Relaxed structures from a DFT study of these cases:
- a Si dangling bond (backed by two Si and one O) with P in place of the Si near the interface of Al2O3 on Si(001)
- a Si dangling bond (backed by two Si and one O) near the interface of Al2O3 on Si(001)

They can include metastable forms and reference structures, such as a clean host or a free molecule. Learned potentials proposed many of the starting structures, and made any amorphous part.

A periodic cell (Al54H3O93PSi103, charge -1, net moment 1 μB), relaxed in r2SCAN:
254
Lattice="10.8885 0 0 0 10.8885 0 0.0498 0.3116 31.9149" pbc="T T T"
O 1.394 4.191 0.088
O 3.986 7.072 0.124
Si 8.333 2.568 0.537
Si 0.197 5.265 0.548
Si 5.065 5.9 0.532
Si 5.974 10.405 0.495
Si 10.662 0.442 0.668
Si 2.519 3.144 0.721
Si 3.002 8.233 0.745
Si 7.698 8.73 0.65
Si 6.834 1.316 1.837
Si 1.344 6.931 1.826
Si 9.515 4.142 1.891
Si 6.76 6.945 1.855
Si 9.465 9.678 1.871
Si 1.386 1.515 1.986
Si 4.07 4.31 1.984
Si 4.284 9.652 2.019
Si 5.474 2.804 3.158
Si 8.155 5.559 3.183
Si 10.878 8.286 3.181
Si 2.8 0.116 3.253
Si 8.17 0.106 3.346
Si 10.846 2.826 3.339
Si 2.67 5.622 3.322
Si 5.503 8.236 3.395
Si 4.115 1.502 4.613
Si 6.808 4.176 4.562
Si 9.515 6.927 4.576
Si 1.374 9.633 4.57
Si 9.521 1.463 4.698
Si 1.342 4.212 4.658
Si 4.063 6.917 4.691
Si 6.848 9.611 4.719
Si 0.024 0.083 5.984
Si 5.448 0.118 6.004
Si 2.726 2.834 5.984
Si 8.144 2.847 5.998
Si 5.439 5.511 5.973
Si 10.864 5.575 5.988
Si 8.203 8.246 6.034
Si 2.702 8.291 6.001
Si 1.37 1.454 7.35
Si 6.8 6.874 7.348
Si 6.804 1.474 7.378
Si 4.083 4.173 7.359
Si 9.513 4.202 7.356
Si 1.352 6.92 7.365
Si 4.071 9.637 7.359
Si 9.565 9.624 7.37
Si 2.709 0.089 8.728
Si 8.186 0.098 8.719
Si 5.428 2.82 8.735
Si 10.873 2.812 8.702
Si 2.722 5.539 8.713
Si 8.154 5.538 8.73
Si 5.438 8.25 8.702
Si 10.899 8.274 8.742
Si 4.074 1.434 10.079
Si 9.529 1.457 10.114
Si 1.339 4.176 10.062
Si 6.802 4.171 10.094
Si 4.094 6.883 10.088
Si 9.508 6.929 10.072
Si 1.358 9.624 10.122
Si 6.817 9.607 10.062
Si 2.689 2.786 11.405
Si 10.845 5.548 11.401
Si 2.723 8.231 11.446
Si 5.46 10.962 11.416
Si 8.127 2.797 11.472
Si 5.489 5.552 11.47
Si 8.164 8.271 11.468
Si 10.873 10.972 11.503
Si 4.107 4.11 12.709
Si 6.79 1.392 12.85
Si 1.36 1.457 12.841
Si 9.453 4.239 12.775
Si 1.312 6.881 12.776
Si 4.141 9.568 12.765
Si 6.86 6.912 12.884
Si 9.479 9.626 12.889
Si 2.73 5.454 13.992
Si 10.789 2.883 14.084
Si 2.807 10.918 14.104
Si 5.397 2.768 14.157
Si 10.848 8.219 14.192
Si 5.501 8.293 14.219
Si 8.189 5.549 14.307
Si 8.102 10.965 14.32
Si 4.101 6.785 15.327
Si 1.399 4.122 15.385
Si 1.391 9.613 15.424
Si 9.432 1.627 15.546
Si 4.069 1.395 15.583
Si 6.649 4.194 15.552
Si 9.583 6.905 15.728
Si 6.756 9.592 15.795
Si 0.393 0.561 16.477
Si 2.136 2.224 16.595
P 4.838 5.069 16.56
Si 2.649 8.053 16.662
Si 0.492 5.737 16.794
Si 7.849 2.746 17.041
Si 5.581 0.369 17.131
Si 8.039 8.078 17.14
O 1.533 6.959 17.238
O 6.943 1.352 17.524
O 7.063 6.832 17.481
O 3.6 8.665 17.797
H 0.063 0.284 17.898
O 0.433 4.964 18.233
O 2.243 2.329 18.251
O 8.178 3.414 18.441
O 8.629 8.861 18.426
O 5.191 0.318 18.753
Al 6.465 6.221 19.019
Al 1.692 0.857 19.349
Al 1.194 3.631 19.284
O 1.545 10.044 19.264
Al 7.046 0.905 19.438
O 2.638 4.725 19.505
O 5.492 7.581 19.542
Al 3.818 8.24 19.468
O 8.811 0.677 19.646
O 5.641 4.767 19.604
Al 1.234 6.081 19.713
O 0.43 2.069 19.753
O 7.999 5.707 19.778
O 2.299 7.5 20.003
Al 8.692 9.717 19.983
Al 7.509 3.914 20.123
O 10.739 7.229 20.068
O 6.589 2.317 20.318
Al 4.109 4.536 20.441
Al 0.91 8.803 20.352
O 6.917 10.191 20.359
O 3.004 1.009 20.526
Al 4.536 11 20.471
O 0.468 4.699 20.615
Al 9.859 1.688 20.656
Al 9.123 6.73 20.651
O 4.37 9.309 20.766
O 10.246 9.694 20.819
Al 6.146 8.517 21.029
O 9.073 3.235 21.106
O 8.151 8.207 21.105
O 4.249 3.121 21.504
O 3.516 5.549 21.915
O 6.175 6.789 21.851
O 5.225 0.773 21.984
Al 3.013 1.923 22.044
Al 5.899 2.54 22.047
O 6.932 4.13 22.012
O 10.604 0.998 22.113
Al 10.447 4.583 22.092
O 1.443 9.231 22.106
O 9.112 5.79 22.176
O 1.697 3.129 22.343
Al 10.725 10.075 22.536
Al 4.718 6.529 22.723
O 6.313 9.193 22.788
O 7.41 1.738 22.894
Al 8.375 3.203 22.903
Al 2.253 4.715 22.871
Al 8.257 8.512 22.923
Al 6.733 10.978 22.937
O 0.789 5.675 23.016
Al 7.23 5.682 23.022
O 10.048 8.345 23.178
O 2.241 0.932 23.284
O 4.028 7.997 23.303
O 8.441 10.289 23.306
Al 0.57 2.004 23.381
O 10.151 3.304 23.351
Al 2.474 8.789 23.418
O 5.262 2.758 23.932
Al 0.067 7.032 23.934
O 5.524 5.613 23.976
O 7.746 7.187 23.985
O 7.995 4.412 24.245
Al 5.038 9.211 24.278
O 0.038 10.706 24.303
O 3.007 4.236 24.398
O 5.768 10.869 24.523
O 1.51 7.857 24.584
Al 4.773 4.254 24.67
O 3.206 9.785 24.747
Al 9.271 10.485 24.872
Al 2.054 0.446 25.02
Al 5.04 1.447 25.06
O 1.031 2.137 25.201
O 10.3 6.181 25.337
Al 8.895 5.107 25.548
O 3.408 1.597 25.65
Al 7.449 7.712 25.649
O 5.762 8.329 25.662
O 8.62 9.067 25.739
Al 2.343 3.182 25.784
O 8.636 0.635 26.195
Al 2.047 8.489 26.189
O 7.761 6.128 26.449
O 5.876 2.028 26.532
O 4.523 4.367 26.458
O 1.468 10.257 26.482
O 1.872 4.908 26.595
O 9.882 4.253 26.787
O 3.508 7.464 26.753
Al 0.299 5.777 26.898
Al 3.433 5.73 27.032
Al 7.372 1.386 27.125
O 0.834 7.549 27.181
Al 5.221 8.136 27.417
Al 8.265 9.776 27.384
O 2.776 2.892 27.695
Al 4.749 2.888 27.651
O 7.281 8.319 27.711
Al 0.439 10.877 27.772
Al 9.684 2.997 27.959
O 9.966 9.748 28.007
O 7.973 2.666 28.138
Al 7.641 6.613 28.172
O 7.07 10.921 28.197
O 10.649 1.551 28.317
O 5.685 6.563 28.264
O 4.702 9.441 28.389
Al 10.68 8.146 28.491
O 9.458 6.916 28.551
O 0.516 5.25 28.672
O 4.461 1.377 28.772
Al 1.924 4.22 28.752
O 3.343 5.297 28.813
Al 2.731 1.572 28.932
O 5.625 3.794 28.935
O 1.825 10.97 28.968
Al 5.475 10.776 29.107
O 7.974 5.241 29.294
Al 5.019 5.412 29.398
Al 7.308 3.644 29.503
Al 9.825 5.422 29.61
O 9.897 3.523 29.665
O 1.663 2.743 29.844
O 0.604 8.588 29.9
Al 10.88 2.109 30.149
Al 1.416 9.963 30.392
O 5.699 10.906 30.84
O 0.393 0.46 31.025
O 5.501 5.555 31.034
O 7.517 3.157 31.136
O 10.279 5.998 31.181
H 8.158 8.653 31.181
H 3.368 2.809 31.559
O 2.592 9.63 31.562
O 9.76 1.991 31.886

A periodic cell (Al54H3O93PSi103), relaxed in HSE06:
254
Lattice="10.8885 0 0 0 10.8885 0 0.0498 0.3116 31.9149" pbc="T T T"
O 1.423 4.228 0.094
O 4.016 7.094 0.135
Si 0.218 5.291 0.548
Si 5.094 5.926 0.538
Si 5.998 10.426 0.51
Si 8.367 2.584 0.555
Si 10.692 0.462 0.685
Si 2.543 3.183 0.73
Si 3.022 8.25 0.737
Si 7.729 8.769 0.673
Si 6.863 1.34 1.849
Si 1.37 6.956 1.831
Si 9.547 4.169 1.897
Si 6.789 6.978 1.859
Si 9.493 9.712 1.897
Si 1.416 1.553 1.993
Si 4.102 4.341 1.992
Si 4.299 9.68 2.012
Si 5.514 2.843 3.163
Si 8.192 5.598 3.181
Si 0.029 8.323 3.188
Si 2.836 0.158 3.253
Si 10.883 2.865 3.345
Si 2.707 5.661 3.326
Si 8.204 0.147 3.36
Si 5.533 8.275 3.388
Si 4.154 1.544 4.611
Si 6.85 4.221 4.562
Si 9.552 6.966 4.575
Si 1.415 9.677 4.569
Si 9.559 1.508 4.704
Si 1.381 4.253 4.659
Si 4.103 6.962 4.691
Si 6.879 9.65 4.716
Si 0.071 0.133 5.979
Si 5.49 0.167 5.999
Si 2.771 2.882 5.98
Si 8.19 2.9 5.997
Si 0.021 5.623 5.983
Si 5.492 5.567 5.968
Si 2.748 8.343 5.997
Si 8.245 8.293 6.026
Si 1.416 1.506 7.346
Si 4.134 4.231 7.341
Si 6.849 1.527 7.367
Si 9.562 4.255 7.352
Si 6.852 6.931 7.352
Si 1.4 6.972 7.353
Si 4.116 9.692 7.354
Si 9.609 9.674 7.355
Si 2.762 0.147 8.722
Si 8.24 0.156 8.699
Si 0.038 2.872 8.695
Si 5.48 2.887 8.714
Si 2.781 5.6 8.692
Si 8.219 5.599 8.729
Si 0.063 8.332 8.723
Si 5.49 8.318 8.698
Si 1.41 4.238 10.041
Si 4.128 1.511 10.056
Si 9.577 1.515 10.094
Si 6.855 4.236 10.075
Si 4.144 6.948 10.073
Si 9.585 6.987 10.069
Si 1.405 9.68 10.104
Si 6.875 9.681 10.051
Si 5.532 0.183 11.392
Si 2.75 2.854 11.393
Si 8.185 2.867 11.447
Si 0.066 5.621 11.393
Si 5.544 5.62 11.446
Si 2.774 8.298 11.43
Si 8.224 8.332 11.44
Si 0.038 0.148 11.477
Si 4.169 4.183 12.695
Si 9.547 4.297 12.718
Si 4.195 9.677 12.695
Si 1.411 1.524 12.814
Si 1.415 6.938 12.809
Si 6.919 6.975 12.85
Si 6.84 1.507 12.857
Si 9.533 9.691 12.853
Si 2.862 5.518 14.044
Si 10.849 2.943 14.058
Si 5.549 8.405 14.121
Si 2.867 11 14.06
Si 5.452 2.895 14.188
Si 8.281 5.593 14.229
Si 10.896 8.286 14.163
Si 8.164 0.159 14.274
Si 4.252 6.908 15.325
Si 1.447 4.189 15.363
Si 1.466 9.667 15.361
Si 9.493 1.676 15.52
Si 4.102 1.485 15.559
Si 6.796 4.29 15.553
Si 9.616 6.955 15.677
Si 6.778 9.699 15.709
Si 0.465 0.603 16.396
Si 2.153 2.282 16.566
Si 2.711 8.111 16.605
Si 0.527 5.806 16.754
P 5.653 5.838 16.815
Si 7.926 2.764 17.037
Si 7.98 8.109 16.997
Si 5.599 0.443 17.084
O 1.588 7.012 17.132
O 6.864 6.891 17.21
O 6.958 1.404 17.495
H 0.155 0.313 17.824
O 3.589 8.724 17.798
O 2.175 2.353 18.227
O 0.436 5.046 18.202
O 8.493 8.737 18.387
O 8.274 3.355 18.471
O 5.206 0.371 18.719
Al 1.055 3.623 19.245
Al 1.607 0.85 19.284
O 1.476 10.032 19.283
Al 7.021 0.886 19.401
Al 3.732 8.256 19.448
O 8.777 0.601 19.592
O 2.488 4.662 19.602
O 5.438 7.615 19.584
O 0.338 2.048 19.681
O 5.401 4.686 19.806
Al 1.156 6.041 19.753
O 7.905 5.613 19.851
Al 8.636 9.627 19.925
Al 6.237 6.141 20.013
O 2.241 7.471 19.99
Al 7.619 3.775 20.14
O 10.684 7.197 20.092
O 6.576 2.29 20.31
Al 0.849 8.775 20.35
O 6.904 10.163 20.315
Al 4.447 11.085 20.405
O 2.903 1.043 20.492
Al 9.823 1.594 20.621
Al 3.9 4.415 20.569
O 0.267 4.668 20.569
Al 9.109 6.628 20.692
O 4.288 9.39 20.688
O 10.158 9.615 20.803
Al 6.031 8.698 20.964
O 8.071 8.104 21.081
O 9.058 3.124 21.151
O 4.134 3.026 21.626
O 6.099 6.613 21.768
O 5.224 0.725 21.916
O 10.607 0.92 22.034
Al 2.821 1.888 22.049
O 6.926 4.051 22.046
O 3.407 5.485 22.002
Al 5.85 2.492 22.057
Al 10.428 4.436 22.137
O 1.369 9.194 22.108
O 9.077 5.686 22.219
O 1.538 3.098 22.379
Al 10.638 10.026 22.512
Al 4.653 6.46 22.742
O 6.217 9.13 22.732
O 7.36 1.664 22.901
Al 8.205 8.439 22.884
Al 6.664 10.923 22.899
Al 8.324 3.113 22.956
Al 2.174 4.632 22.971
O 0.719 5.594 23.046
Al 7.223 5.569 23.086
O 9.992 8.294 23.18
O 8.348 10.21 23.247
O 2.173 0.868 23.314
O 3.982 7.957 23.254
O 10.071 3.161 23.423
Al 2.425 8.758 23.402
Al 0.434 1.801 23.49
Al 10.907 6.983 23.939
O 7.651 7.142 23.949
O 5.292 2.728 23.965
O 5.489 5.562 23.973
O 10.748 10.812 24.236
O 7.964 4.346 24.295
Al 4.981 9.168 24.269
O 2.988 4.144 24.439
O 5.726 10.82 24.486
O 1.468 7.828 24.567
Al 4.755 4.201 24.699
O 3.196 9.74 24.719
Al 9.135 10.472 24.831
Al 2.143 0.432 25.071
Al 5.083 1.417 25.082
O 1.051 2.05 25.275
O 10.271 6.14 25.351
Al 8.88 5.057 25.582
Al 7.4 7.674 25.639
O 5.712 8.287 25.641
O 3.45 1.559 25.668
O 8.558 9.035 25.689
Al 2.338 3.132 25.839
O 8.541 0.584 26.185
Al 2.01 8.437 26.186
O 7.736 6.096 26.435
O 1.446 10.22 26.437
O 4.514 4.341 26.477
O 5.877 2.001 26.564
O 1.86 4.877 26.61
O 9.873 4.218 26.806
O 3.477 7.431 26.752
Al 0.283 5.743 26.915
Al 3.421 5.699 27.058
Al 7.357 1.36 27.186
O 0.807 7.517 27.172
Al 8.233 9.753 27.347
Al 5.201 8.111 27.416
O 2.777 2.867 27.708
Al 4.747 2.864 27.684
O 7.256 8.284 27.663
Al 0.422 10.859 27.748
O 9.943 9.725 27.936
Al 9.676 2.979 27.994
O 7.968 2.642 28.175
Al 7.628 6.587 28.16
O 7.062 10.879 28.225
O 10.626 1.523 28.328
O 5.667 6.539 28.256
O 4.703 9.419 28.387
O 9.442 6.894 28.534
Al 10.648 8.138 28.467
O 0.511 5.234 28.678
O 4.45 1.353 28.792
Al 1.915 4.201 28.776
O 3.337 5.27 28.829
Al 2.722 1.549 28.948
O 1.808 10.955 28.94
O 5.622 3.779 28.958
Al 5.467 10.745 29.134
O 7.973 5.226 29.285
Al 5.015 5.4 29.415
Al 7.305 3.638 29.533
Al 9.823 5.415 29.621
O 9.905 3.513 29.679
O 1.658 2.723 29.849
O 0.562 8.618 29.862
Al 10.876 2.092 30.167
Al 1.404 9.959 30.382
O 5.712 10.902 30.855
O 0.412 0.461 31.041
O 5.514 5.576 31.036
O 7.543 3.175 31.162
O 10.296 6.005 31.177
H 8.202 8.699 31.208
O 2.594 9.607 31.528
H 3.379 2.853 31.557
O 9.789 2.002 31.894

A periodic cell (Al54H3O93PSi103), relaxed in HSE06:
254
Lattice="10.8885 0 0 0 10.8885 0 0.0498 0.3116 31.9149" pbc="T T T"
O 1.405 4.208 0.115
O 3.992 7.084 0.147
Si 5.074 5.917 0.54
Si 5.984 10.419 0.508
Si 8.35 2.579 0.552
Si 0.205 5.279 0.557
Si 10.675 0.462 0.678
Si 2.527 3.164 0.743
Si 7.711 8.755 0.677
Si 3.002 8.242 0.75
Si 6.848 1.331 1.849
Si 1.353 6.943 1.842
Si 9.527 4.159 1.902
Si 6.768 6.965 1.865
Si 9.479 9.702 1.892
Si 1.395 1.537 2.004
Si 4.087 4.328 1.997
Si 4.287 9.669 2.018
Si 5.494 2.825 3.168
Si 8.169 5.582 3.188
Si 0.005 8.309 3.193
Si 2.816 0.139 3.26
Si 2.689 5.642 3.334
Si 8.187 0.13 3.36
Si 10.861 2.85 3.351
Si 5.514 8.26 3.395
Si 4.134 1.525 4.618
Si 6.83 4.202 4.568
Si 9.53 6.948 4.581
Si 1.394 9.657 4.576
Si 9.538 1.489 4.709
Si 1.361 4.233 4.666
Si 4.084 6.944 4.698
Si 6.862 9.632 4.722
Si 0.049 0.111 5.986
Si 5.468 0.144 6.005
Si 2.748 2.858 5.989
Si 8.166 2.877 6.003
Si 5.47 5.545 5.974
Si 10.886 5.601 5.99
Si 2.725 8.32 6.003
Si 8.221 8.27 6.035
Si 4.113 4.206 7.348
Si 1.394 1.48 7.356
Si 6.827 1.502 7.373
Si 9.539 4.228 7.359
Si 1.377 6.947 7.36
Si 6.829 6.904 7.362
Si 9.588 9.65 7.363
Si 4.094 9.666 7.362
Si 2.737 0.117 8.732
Si 8.215 0.128 8.707
Si 10.899 2.842 8.704
Si 5.457 2.859 8.721
Si 2.756 5.571 8.698
Si 8.194 5.567 8.74
Si 0.039 8.304 8.731
Si 5.462 8.288 8.707
Si 1.383 4.208 10.046
Si 4.104 1.483 10.062
Si 9.553 1.48 10.107
Si 6.833 4.197 10.088
Si 4.114 6.916 10.084
Si 9.561 6.957 10.077
Si 1.379 9.648 10.117
Si 6.849 9.65 10.056
Si 5.505 0.149 11.396
Si 2.716 2.819 11.397
Si 0.041 5.589 11.402
Si 2.742 8.261 11.447
Si 8.2 8.302 11.446
Si 8.159 2.824 11.466
Si 5.516 5.582 11.451
Si 10.9 10.999 11.494
Si 4.137 4.145 12.695
Si 9.533 4.255 12.725
Si 4.162 9.65 12.699
Si 1.385 1.489 12.827
Si 1.377 6.904 12.834
Si 6.894 6.938 12.847
Si 6.818 1.449 12.877
Si 9.505 9.65 12.874
Si 10.825 2.903 14.079
Si 2.824 5.467 14.053
Si 5.528 8.377 14.11
Si 2.834 10.961 14.075
Si 5.402 2.832 14.177
Si 8.258 5.556 14.221
Si 10.852 8.247 14.202
Si 8.139 10.989 14.314
Si 4.189 6.919 15.298
Si 1.427 4.141 15.393
Si 1.421 9.646 15.385
Si 9.466 1.641 15.546
Si 6.785 4.213 15.504
Si 4.08 1.427 15.579
Si 9.576 6.883 15.716
Si 6.733 9.622 15.748
Si 0.429 0.575 16.448
Si 2.145 2.236 16.603
Si 2.671 8.103 16.633
P 5.554 5.722 16.684
Si 0.516 5.758 16.79
Si 7.88 2.73 17.047
Si 5.58 0.39 17.122
O 1.557 6.989 17.138
Si 7.94 8.031 17.053
O 6.8 6.725 17.404
O 6.937 1.36 17.498
O 3.584 8.697 17.801
H 0.101 0.258 17.861
O 0.462 5.003 18.234
O 2.232 2.32 18.256
O 8.432 8.675 18.439
O 8.165 3.397 18.452
O 5.199 0.315 18.743
Al 6.356 6.177 19.224
Al 1.16 3.609 19.282
O 1.506 10.023 19.277
Al 1.654 0.836 19.35
Al 7.012 0.867 19.443
O 2.6 4.687 19.548
O 5.443 7.606 19.528
Al 3.755 8.256 19.468
O 8.772 0.603 19.604
O 0.374 2.047 19.686
O 5.572 4.711 19.704
O 7.958 5.686 19.75
Al 1.202 6.039 19.763
O 2.257 7.476 19.988
Al 8.621 9.636 19.974
Al 7.499 3.853 20.148
O 10.707 7.185 20.084
O 6.559 2.278 20.322
Al 0.865 8.773 20.355
O 6.88 10.15 20.364
O 2.968 0.999 20.523
Al 4.04 4.481 20.514
Al 4.504 11.003 20.468
Al 9.823 1.638 20.612
O 0.409 4.647 20.611
Al 9.096 6.681 20.667
O 4.323 9.314 20.757
O 10.182 9.627 20.788
Al 6.086 8.516 21.048
O 9.035 3.172 21.098
O 8.106 8.151 21.112
O 4.199 3.069 21.559
O 6.115 6.744 21.803
O 5.206 0.739 21.977
O 10.612 0.944 22.024
O 6.914 4.088 22.017
O 3.459 5.509 21.954
Al 2.942 1.885 22.063
Al 5.868 2.503 22.067
Al 10.431 4.505 22.116
O 1.388 9.204 22.102
O 9.082 5.719 22.165
O 1.635 3.077 22.381
Al 10.658 10.047 22.508
Al 4.677 6.504 22.726
O 6.267 9.155 22.79
O 7.376 1.698 22.897
Al 8.342 3.158 22.913
Al 2.21 4.654 22.916
Al 8.226 8.474 22.925
Al 6.692 10.941 22.924
O 0.748 5.622 23.031
Al 7.203 5.638 23.032
O 10.017 8.317 23.18
O 2.221 0.861 23.298
O 3.991 7.983 23.285
O 8.398 10.255 23.256
Al 0.499 1.861 23.427
O 10.106 3.205 23.356
Al 2.443 8.793 23.41
O 5.276 2.744 23.949
Al 0.049 7.009 23.937
O 5.501 5.585 23.958
O 7.705 7.152 23.972
O 7.985 4.387 24.245
O 10.81 10.806 24.236
Al 5.007 9.184 24.286
O 2.998 4.198 24.42
O 5.748 10.843 24.515
O 1.485 7.854 24.57
Al 4.763 4.232 24.682
O 3.202 9.754 24.755
Al 9.19 10.496 24.84
Al 2.124 0.45 25.057
Al 5.076 1.437 25.078
O 1.06 2.089 25.227
O 10.288 6.159 25.339
Al 8.884 5.086 25.552
Al 7.424 7.692 25.649
O 3.444 1.584 25.658
O 5.735 8.3 25.656
O 8.578 9.062 25.692
Al 2.349 3.16 25.807
O 8.579 0.611 26.19
Al 2.033 8.47 26.18
O 7.751 6.109 26.441
O 1.449 10.249 26.449
O 4.521 4.361 26.464
O 5.886 2.026 26.552
O 1.866 4.889 26.611
O 9.872 4.237 26.788
O 3.492 7.45 26.755
Al 0.287 5.763 26.905
Al 3.427 5.718 27.043
Al 7.367 1.378 27.167
O 0.823 7.537 27.168
Al 8.248 9.773 27.348
Al 5.213 8.123 27.42
O 2.788 2.88 27.694
Al 4.754 2.884 27.669
O 7.281 8.301 27.67
Al 0.428 10.874 27.756
Al 9.681 3 27.979
O 9.953 9.742 27.952
O 7.975 2.656 28.167
Al 7.642 6.601 28.163
O 7.068 10.9 28.213
O 10.64 1.545 28.319
O 5.687 6.559 28.267
O 4.714 9.429 28.395
O 9.457 6.907 28.539
Al 10.663 8.15 28.465
Al 1.924 4.215 28.742
O 0.513 5.242 28.67
O 4.461 1.369 28.784
O 3.346 5.285 28.816
Al 2.732 1.566 28.935
O 5.63 3.793 28.949
O 1.816 10.972 28.952
Al 5.477 10.763 29.125
O 7.982 5.239 29.292
Al 5.02 5.412 29.407
Al 7.313 3.648 29.525
Al 9.831 5.424 29.617
O 9.906 3.521 29.675
O 1.669 2.743 29.836
O 0.574 8.624 29.866
Al 10.89 2.107 30.148
Al 1.408 9.971 30.385
O 5.708 10.905 30.854
O 0.406 0.476 31.037
O 5.497 5.573 31.039
O 7.532 3.178 31.158
O 10.296 6.001 31.184
H 8.182 8.677 31.215
H 3.359 2.826 31.573
O 2.573 9.614 31.557
O 9.772 2.002 31.901
